Relaxed surfaces of Mg5AlZn14O21H20F19 (P1)

Miller indices refer to the conventional cell with roughly a = 7.9 Å, b = 9.1 Å, c = 10.4 Å, alpha = 80.8°, beta = 108.2°, gamma = 99.1°. A slab's termination, or an adsorbate's site, needn't be the most stable one. Unless it was free, the lattice is the bulk crystal's, which may come from another functional.

A (001) slab (2 Al, 38 F, 40 H, 10 Mg, 42 O and 28 Zn atoms), relaxed in r2SCAN with the first 101 atoms held:
160
Lattice="7.9735 0 0 -1.403 9.0054 0 0 0 34.9326" pbc="T T F"
H 5.37 0.127 11.49
Al -0.613 5.502 11.473
H 3.543 5.803 11.628
F -1.039 7.343 11.588
O 5.361 2.863 11.716
Zn 1.465 0.358 11.88
O 2.554 2.057 12.119
O 3.902 6.599 12.062
H 5.758 3.666 12.177
Zn 1.82 3.874 12.491
O 1.025 5.741 12.502
F 7.631 1.135 12.658
Zn 2.277 7.459 12.824
O 6.407 5.003 12.899
F 4.797 0.283 13.119
H 6.211 7.728 13.207
Mg 4.263 2.238 13.296
H 0.669 5.771 13.414
F 3.606 4.171 13.586
O 0.714 8.486 13.581
H 0.37 2.391 13.655
Mg 4.802 5.87 13.765
H 2.53 0.24 14.037
O 0.727 3.204 14.056
O 5.835 7.702 14.103
Zn 6.481 0.522 14.457
O 5.865 2.404 14.567
F 3.045 6.709 14.64
Mg 6.982 4.166 14.658
F 3.134 1.626 14.884
F 0.184 5.83 15.06
H 2.955 4.356 15.175
Zn -0.444 7.848 15.186
F 0.316 0.821 15.549
H 5.507 2.431 15.472
O 5.422 5.143 15.574
H 3.667 8.011 15.652
Zn 1.443 2.625 15.838
H 5.815 5.912 16.021
O 2.602 4.315 16.084
O 3.978 8.836 16.073
Zn 1.823 6.144 16.403
O 1.12 8.027 16.47
F -0.343 3.445 16.585
Zn 3.694 0.707 16.709
F 6.38 7.28 16.968
H 7.648 0.943 17.13
F 4.86 2.475 17.081
Zn 4.322 4.509 17.125
H 0.701 8.034 17.352
O 2.168 1.77 17.516
F 3.593 6.471 17.535
H 0.333 4.728 17.557
Zn 4.751 8.239 17.882
O 7.308 0.938 18.048
H 2.603 2.519 17.965
O 0.703 5.515 18.001
Zn 6.532 2.78 18.346
O 5.833 4.669 18.47
F 4.381 0.028 18.644
Zn 6.971 6.352 18.735
F 3.103 3.887 18.96
F 0.176 8.11 19.005
Zn 1.041 1.145 19.131
H 3.06 6.594 19.127
H 5.387 4.702 19.334
F 0.367 3.15 19.434
H 5.031 1.364 19.542
O 5.341 7.313 19.672
Mg 1.49 4.834 19.778
O 5.407 2.158 19.965
O 2.71 6.561 20.04
H 5.78 8.083 20.084
Zn 1.834 8.414 20.298
O 2.601 1.326 20.421
F -0.203 5.664 20.571
Mg 3.716 3.075 20.725
F 7.836 0.532 20.797
F 4.788 4.933 20.931
H -0.275 3.3 21.026
H 2.171 1.335 21.298
Al 4.161 6.71 21.281
H 0.343 7.011 21.436
F 3.735 8.551 21.396
O 2.162 4.071 21.524
Zn 6.239 1.566 21.688
O 7.328 3.266 21.927
O 0.703 7.807 21.87
H 2.558 4.874 21.985
Zn 6.594 5.082 22.299
O 5.799 6.949 22.31
F 4.431 2.343 22.466
Zn -0.922 8.667 22.632
O 3.208 6.211 22.707
F 1.598 1.491 22.927
H 3.011 8.936 23.015
Mg 1.064 3.446 23.104
H 5.443 6.98 23.222
O 6.891 0.688 23.389
F 0.406 5.379 23.394
H 5.144 3.599 23.463
H 1.511 8.941 7.231
F 1.128 6.19 7.3
H 4.128 4.67 7.454
O 2.619 0.007 8.146
O 0.984 3.312 8.197
O 3.77 4.339 8.277
H 0.048 3.267 8.459
Zn 0.209 7.31 8.522
Zn 1.996 4.947 8.679
Zn 1.783 1.744 8.781
F 6.358 7.773 8.778
F 3.395 7.14 9.091
F 6.31 2.73 9.186
H 6.263 5.438 9.284
Zn 2.833 8.978 9.472
F 3.606 1.916 9.629
H 0.203 0.156 9.705
Mg 4.7 3.652 9.918
O 0.641 6.009 9.948
O 0.624 0.924 10.139
O 5.928 5.394 10.187
Zn 4.99 7.201 10.42
H 1.277 6.537 10.455
O 5.825 0.141 10.618
F 2.972 4.421 10.745
Mg 6.938 1.959 10.899
F 1.617 8.333 10.943
F 0.017 3.733 11.146
H 2.972 2.142 11.25
Mg 1.602 7.083 23.564
H 7.313 1.465 23.822
O 5.51 4.405 23.861
O 2.628 8.892 23.914
Zn 3.172 1.66 24.412
O 2.633 3.602 24.435
F -0.173 7.876 24.401
Mg 3.813 5.362 24.475
F -0.096 2.829 24.644
F 4.921 7.096 24.808
Zn 5.752 0.121 24.91
H -0.576 5.411 24.878
F 5.011 1.951 25.349
H 2.411 3.676 25.377
O 2.239 6.409 25.393
Zn 5.934 3.757 25.823
O -0.824 5.482 25.818
H 2.706 7.094 25.879
O 2.089 1.223 26.039
Zn 6.66 7.391 26.015
F 4.373 4.801 26.298
O 7.115 0.047 26.351
H 2.102 0.317 26.367
Zn 0.529 2.165 26.466
Zn 0.957 5.677 26.644
F 1.451 3.928 27.123
H 6.784 0.294 27.22
O 6.867 2.742 27.261
F 0.237 7.371 27.343
H 7.05 3.305 28.018

A (10-1) slab (2 Al, 38 F, 40 H, 10 Mg, 42 O and 28 Zn atoms), relaxed in r2SCAN with the first 79 atoms held:
160
Lattice="9.114 0 0 0.4588 10.9652 0 0 0 29.4521" pbc="T T F"
Zn 6.713 0.254 11.343
H 6.726 2.705 11.398
F 4.614 0.239 11.593
F 0.543 8.489 11.574
O 0.317 3.091 11.666
O 5.026 5.769 11.684
H 1.05 3.734 11.92
H 1.707 9.746 11.914
Mg 1.175 1.285 11.958
Mg 1.356 6.528 11.962
O 6.651 2.11 12.169
O 2.427 10.36 12.151
F 6.963 7.673 12.259
O 2.271 4.758 12.356
H 4.994 5.135 12.42
Zn 4.659 2.149 12.522
Zn 4.909 7.496 12.717
H 4.916 9.952 12.786
F 7.375 4.818 13.012
F 2.819 7.522 13.05
O 7.615 10.316 13.147
O 2.693 2.177 13.157
Mg 8.208 2.995 13.26
H 8.506 6.111 13.37
Zn 8.572 8.553 13.374
H 8.289 10.961 13.434
O 4.845 9.347 13.549
F 9.104 1.2 13.619
O 9.254 6.683 13.618
F 4.502 3.98 13.73
H 2.672 1.517 13.879
Al 2.617 3.938 13.905
Zn 2.876 9.468 13.942
H 2.686 6.26 14.207
F 5.095 1.217 14.358
F 0.765 3.78 14.371
O 5.361 6.616 14.546
O 0.95 9.402 14.521
H 6.315 2.4 14.715
Zn 6.33 10.195 14.71
H 6.048 7.259 14.812
Zn 6.329 4.867 14.851
O 2.601 5.599 14.926
F 2.468 0.32 15.045
O 7.042 2.999 14.968
F 7.325 8.378 15.158
H 0.936 8.748 15.245
Zn 0.634 5.813 15.376
Zn 0.418 0.141 15.603
H 0.444 2.6 15.582
F 7.439 0.199 15.817
O 3.032 3.062 15.75
O 7.84 5.678 15.941
F 3.246 8.471 15.888
H 3.724 3.678 16.061
Zn 4.106 6.559 16.124
Zn 4.037 1.265 16.157
H 4.438 9.741 16.165
O 0.343 2.022 16.359
O 5.205 10.311 16.365
F 5.061 4.704 16.518
F 0.653 7.601 16.505
H 7.817 5.039 16.675
Zn 7.483 2.09 16.772
Mg 7.755 7.499 16.95
H 7.754 10.008 17.102
F 5.742 7.442 17.232
O 5.544 2.039 17.337
F 1.027 4.826 17.269
O 1.334 10.249 17.355
Zn 1.831 2.878 17.477
H 2.275 5.934 17.549
H 2.032 10.874 17.609
Mg 2.147 8.406 17.717
O 3.006 6.536 17.783
O 7.673 9.355 17.82
F 2.839 1.1 17.873
F 7.571 3.888 17.935
H 5.496 1.37 18.049
H 3.855 2.395 6.965
F 7.047 8.36 7.284
H 8.084 9.968 7.343
O 6.531 2.9 7.416
H 7.132 3.659 7.381
O 8.664 10.605 7.789
Zn 7.544 1.391 7.919
O 3.699 2.304 7.907
F 3.993 7.783 7.871
F 8.43 4.971 8.017
Zn 7.753 6.738 7.998
H 2.161 10.138 8.448
F 0.363 7.581 8.535
Zn 1.988 2.421 8.564
O 9.205 2.226 8.802
Zn 2.358 7.725 8.764
H 4.843 0.092 8.929
Zn 5.653 8.651 8.884
O 4.691 10.311 8.86
Zn 5.288 3.119 8.963
F 4.53 4.979 8.978
H 5.585 6.17 9.079
O 1.96 9.627 9.243
O 6.319 6.795 9.321
F 6.28 1.213 9.513
F 1.821 4.196 9.475
Zn 9.113 9.695 9.539
H 9.177 1.602 9.557
Mg 8.959 4.049 9.857
H 9.061 6.576 10.092
F 7.002 3.944 10.179
O 7.296 9.476 10.218
F 2.266 1.318 10.268
O 2.594 6.734 10.378
H 3.567 2.347 10.53
Zn 3.575 10.284 10.469
Mg 3.389 4.868 10.638
O 4.255 3.001 10.735
O 8.878 5.891 10.75
H 3.326 7.295 10.705
F 8.804 0.446 10.815
F 4.478 8.463 10.904
H 7.263 8.79 10.909
Zn 6.905 5.889 11.086
Zn 5.754 9.395 18.218
Zn 5.533 3.678 18.512
F 8.028 1.109 18.597
H 5.465 6.214 18.558
F 3.405 3.731 18.735
O 8.26 6.589 18.667
H 8.971 7.271 18.85
H 9.136 2.333 18.933
O 3.815 9.246 18.865
Mg 8.982 4.746 18.997
Mg 9.191 10.101 19.048
O 0.754 2.932 19.198
F 5.204 0.231 19.291
O 5.378 5.621 19.337
O 1.001 8.289 19.332
Zn 3.435 5.574 19.422
Zn 3.215 0.118 19.632
H 3.971 8.675 19.63
F 1.171 0.016 19.973
F 6.126 8.23 20.075
O 5.99 2.79 20.263
Mg 7.068 6.587 20.253
O 1.674 5.742 20.359
Zn 7.031 1.191 20.474
F 7.842 4.833 20.598
H 6.55 3.465 20.685
H 7.277 9.73 20.696
O 8.018 10.349 20.687
Zn 1.184 1.85 20.835
Al 1.097 7.481 20.817
H 3.737 2.158 20.89
O 3.051 1.488 21
H 1.62 5.154 21.123
F 8.626 7.235 21.438
O 8.607 1.89 21.668
F 2.219 7.911 21.962
H 8.598 1.244 22.382

A (011) slab (2 Al, 38 F, 40 H, 10 Mg, 42 O and 28 Zn atoms), relaxed in r2SCAN with the first 92 atoms held:
160
Lattice="7.9735 0 0 1.7966 12.5298 0 0 0 30.9008" pbc="T T F"
H 4.355 0.552 11.428
O 4.507 3.124 11.537
Zn 6.548 5.857 11.508
F 3.528 9.693 11.516
Zn 0.417 0.435 11.786
O 7.137 3.881 11.897
Zn 4.088 7.692 11.931
O 6.259 10.425 11.927
F 1.973 4.898 12.107
O 9.094 11.323 12.235
Al 5.958 2.245 12.426
H 8.042 7.509 12.378
H 5.9 9.734 12.511
F 4.775 5.755 12.604
F 3.999 12.293 12.7
H 2.14 2.311 12.759
H 7.577 4.037 12.756
O 5.004 0.819 12.923
O 7.702 6.789 12.945
Zn 1.836 9.568 12.89
Zn 3.63 4.075 13.149
O 7.596 1.589 13.254
O 2.562 7.722 13.266
Mg 7.376 11.451 13.363
F 5.253 8.502 13.546
O 2.499 2.467 13.652
H 7.24 0.893 13.846
Zn 1.435 6.069 13.781
H 3.349 11.164 13.834
F 5.532 3.301 13.939
F 8.024 9.494 13.998
Mg 3.399 0.68 14.14
H 2.997 7.837 14.131
H 5.425 5.884 14.209
F 8.23 4.383 14.339
O 2.996 10.427 14.367
Zn 6.926 7.702 14.573
O 2.995 5.172 14.726
O 5.816 11.342 14.698
Zn 0.874 2.405 14.799
F 8.551 12.171 14.916
O 5.801 6.047 15.094
H 4.808 2.273 15.248
Zn 4.716 9.733 15.167
F 1.642 0.517 15.342
H 2.564 4.491 15.279
F 8.734 7.08 15.54
H 8.7 9.531 15.607
H 6.209 11.47 15.577
Zn 6.633 4.33 15.703
O 4.432 1.555 15.785
F 3.497 7.909 15.821
Zn 2.217 11.316 15.997
O 7.285 2.452 16.074
O 6.227 8.78 16.129
Mg 4.11 6.023 16.284
F 1.991 3.313 16.415
O 9.07 9.673 16.499
Zn 6.127 0.798 16.573
H 8.092 5.927 16.648
H 5.78 8.124 16.692
F 4.825 4.204 16.795
H 2.264 0.535 16.992
H 7.698 2.568 16.952
F 3.986 10.633 16.957
Mg 1.884 7.859 17.072
O 7.722 5.2 17.181
F 6.774 11.58 17.238
Zn 3.675 2.415 17.434
O 9.487 12.435 17.512
O 2.555 6.017 17.561
Zn 7.364 9.619 17.611
O 2.575 0.72 17.899
F 5.182 7.018 17.867
H 3.454 9.463 18.044
Mg 1.457 4.391 18.055
H 9.068 11.748 18.067
F 8.164 7.754 18.215
F 5.484 1.746 18.348
H 5.538 4.205 18.399
H 2.952 6.156 18.477
F 8.302 2.768 18.565
O 3.104 8.728 18.586
Zn 5.145 11.461 18.557
Zn 6.988 6.039 18.835
O 5.734 9.485 18.947
Zn 0.888 0.766 18.981
O 3.059 3.5 18.976
F 8.543 10.502 19.156
O 5.895 4.397 19.284
H 4.842 0.584 19.427
Al 4.555 7.849 19.475
H 7.119 0.517 7.098
F 2.533 6.56 7.915
H 7.519 8.665 7.94
O 7.038 0.233 8.007
H 1.97 3.818 8.427
O 2.626 9.621 8.429
F 4.565 2.027 8.613
H 3.559 9.711 8.701
Zn 1.744 11.234 8.738
O 7.834 8.513 8.833
Zn 1.696 8.041 9.095
Mg 5.588 0.543 9.341
O 2.302 3.86 9.33
Zn 3.334 5.571 9.325
F 5.246 10.197 9.375
H 1.421 0.405 9.577
F 8.004 11.232 9.833
F 5.082 5.08 9.878
H 5.552 7.368 9.919
Mg 3.376 2.248 10.099
F 8.048 5.706 10.133
O 2.937 12.173 10.09
Zn 6.899 9.356 10.347
O 3.944 0.402 10.521
O 2.74 7.028 10.5
Zn 0.791 4.016 10.717
F 6.599 1.505 10.809
O 5.761 7.602 10.831
Mg 4.663 11.234 10.942
H 4.853 3.871 10.994
F 1.591 2.154 11.092
H 2.029 6.679 11.055
F 8.654 8.696 11.344
H 8.713 11.113 11.365
H 2.682 2.767 19.507
H 9.04 8.082 19.615
F 3.415 11.419 19.625
F 0.817 5.371 19.721
H 6.109 9.668 19.83
O 3.692 6.355 20.027
O 6.26 12.429 20.021
Zn 6.711 2.712 20.054
O 7.328 0.84 20.316
Mg 4.133 4.451 20.304
O 6.216 7.169 20.322
Zn 2.441 9.827 20.347
F 2.105 1.641 20.504
O 1.338 8.134 20.55
H 5.773 6.55 20.916
F 4.153 8.808 20.949
Zn 7.906 11.601 20.93
Mg 1.958 6.284 21.035
F 4.837 2.771 21.115
H 7.76 0.763 21.177
Zn 7.603 8.105 21.446
F 6.889 9.826 21.527
Zn 3.942 1.005 21.641
O 7.754 3.382 21.66
O 1.622 10.956 21.716
H 7.695 4.331 21.822
O 2.699 4.543 21.854
Zn 1.554 2.879 22.01
F 8.361 6.516 22.317
F 5.359 0.064 22.535
H 9.458 10.586 22.59
H 3.139 4.548 22.71
O 2.775 1.798 23.012
H 2.466 1.2 23.695

A (101) slab (2 Al, 38 F, 40 H, 10 Mg, 42 O and 28 Zn atoms), relaxed in r2SCAN with the first 63 atoms held:
160
Lattice="9.114 0 0 2.9137 14.629 0 0 0 24.7007" pbc="T T F"
O 11.756 13.915 10.35
H 7.907 7.382 10.446
H 8.579 10.853 10.604
Zn 8.399 1.266 10.737
F 1.37 1.734 10.722
O 2.7 9.155 10.676
Zn 10.471 12.377 10.652
F 6.3 1.02 10.789
Zn 9.242 4.967 10.839
Zn 9.86 8.844 10.809
O 7.939 8.261 10.859
H 3.316 13.811 11.048
F 7.975 3.317 11.129
H 2.781 10.021 11.113
O 9.346 10.813 11.207
F 3.941 2.627 11.448
O 5.475 9.842 11.413
H 1.617 3.256 11.494
O 5.515 5.092 11.565
H 2.306 6.728 11.641
Mg 4.269 8.196 11.665
Zn 5.018 11.761 11.77
F 7.068 12.346 11.793
Mg 2.861 0.949 11.895
O 1.64 4.135 11.913
Zn 3.548 4.715 11.891
F 2.924 11.569 11.882
H 5.6 5.961 12.009
H 6.173 9.765 12.084
O 3.054 6.642 12.258
F 4.59 13.956 12.259
O 8.274 5.73 12.442
F 9.695 13.248 12.473
H 5.188 2.653 12.59
H 7.272 13.79 12.634
O 8.338 0.967 12.746
Zn 7.02 4.194 12.81
Zn 7.822 7.728 12.8
F 9.876 8.216 12.848
Zn 6.345 0.637 12.878
F 5.732 7.414 12.915
Zn 8.637 11.528 13
O 4.379 0.033 13.075
H 8.413 1.869 13.113
H 8.961 5.646 13.133
O 5.92 2.59 13.233
F 7.438 9.83 13.302
F 3.457 9.095 13.45
O 2.003 1.715 13.557
H 10.095 9.733 13.609
H 10.915 13.221 13.708
O 4.943 11.536 13.784
Mg 0.78 0.153 13.891
Mg 1.555 3.651 13.937
F 3.567 4.106 13.916
F 8.655 3.364 13.958
Zn 2.371 7.378 13.994
Zn 2.969 11.156 13.961
O 10.143 10.598 14.063
H 5.044 12.439 14.133
H 2.736 1.642 14.244
F 1.125 5.613 14.304
O 11.642 13.138 14.353
H 9.712 7.379 6.988
O 9.361 11.511 6.963
F 7.783 4.27 7.14
H 10.299 11.333 7.104
H 5.516 5.264 7.234
H 6.459 8.707 7.263
O 9.479 6.549 7.411
F 11.063 13.916 7.571
Zn 7.626 6.403 7.695
F 7.255 13.247 7.653
Zn 9.18 13.365 7.679
O 5.717 5.992 7.829
O 7.255 8.545 7.786
Zn 8.439 10.087 7.791
H 3.935 7.368 7.92
O 3.005 7.629 7.925
F 5.911 1.247 7.955
Zn 7.048 2.836 8.112
F 1.64 0.251 8.255
H 8.489 0.927 8.257
O 3.224 2.708 8.408
H 9.284 4.424 8.355
H 3.331 3.639 8.643
Mg 1.922 6.158 8.638
F 4.839 9.857 8.592
O 8.576 1.779 8.733
Zn 1.395 2.308 8.733
F 10.012 9.248 8.663
Mg 2.945 9.429 8.723
F 2.557 11.436 8.743
Zn 3.559 13.263 8.717
O 0.874 4.354 9.022
H 5.043 11.427 9.312
H 2.875 0.273 9.442
O 5.831 3.672 9.431
F 7.399 10.756 9.364
Zn 4.638 1.854 9.479
F 3.639 5.254 9.517
Zn 6.976 12.937 9.636
Al 5.481 5.688 9.688
F 7.458 5.786 9.715
Mg 6.26 9 9.724
O 5.057 12.311 9.738
O 8.994 13.26 9.665
H 9.05 14.168 10.028
O 3.608 0.244 10.093
O 5.248 7.365 10.119
H 6.385 3.53 10.219
F 10.268 6.748 10.338
F 6.131 4.915 14.548
H 3.863 5.648 14.545
H 4.828 9.003 14.459
O 7.65 12.374 14.628
O 7.838 7.424 14.824
F 5.34 13.969 14.922
Mg 5.144 3.155 15.046
O 3.878 6.514 14.994
Zn 6.477 10.721 15.043
Al 7.229 14.425 14.994
Zn 5.896 6.951 15.05
F 9.072 14.579 15.07
H 7.86 8.328 15.197
O 5.428 8.973 15.227
O 3.951 1.528 15.33
H 8.293 12.305 15.359
F 9.021 0.737 15.677
O 10.49 8.139 15.765
H 6.777 1.617 16.03
Zn 8.454 3.312 16.049
O 1.342 3.391 16.022
Zn 9.322 6.518 15.961
Zn 9.945 10.152 15.964
F 8.042 9.856 16.114
F 2.875 10.484 16.149
O 6.727 2.567 16.188
Zn 11.095 13.577 16.15
H 2.06 8.003 16.448
H 1.495 4.264 16.451
F 9.823 12.12 16.531
Mg 2.905 2.37 16.721
O 7.028 13.775 16.749
O 8.3 5.135 16.759
Mg 4.408 9.521 16.787
O 4.177 3.95 16.866
H 7.384 5.421 16.901
Zn 3.814 5.975 16.924
F 5.458 11.088 16.899
F 5.762 6.376 17.005
F 1.891 5.766 17.109
Zn 5.155 13.907 17.162
H 3.531 12.193 17.342
H 4.967 3.805 17.402
O 3.442 13.152 17.389
H 7.6 14.147 17.423
F 3.578 8.002 17.512
O 2.303 1.043 17.998
H 1.52 1.207 18.527
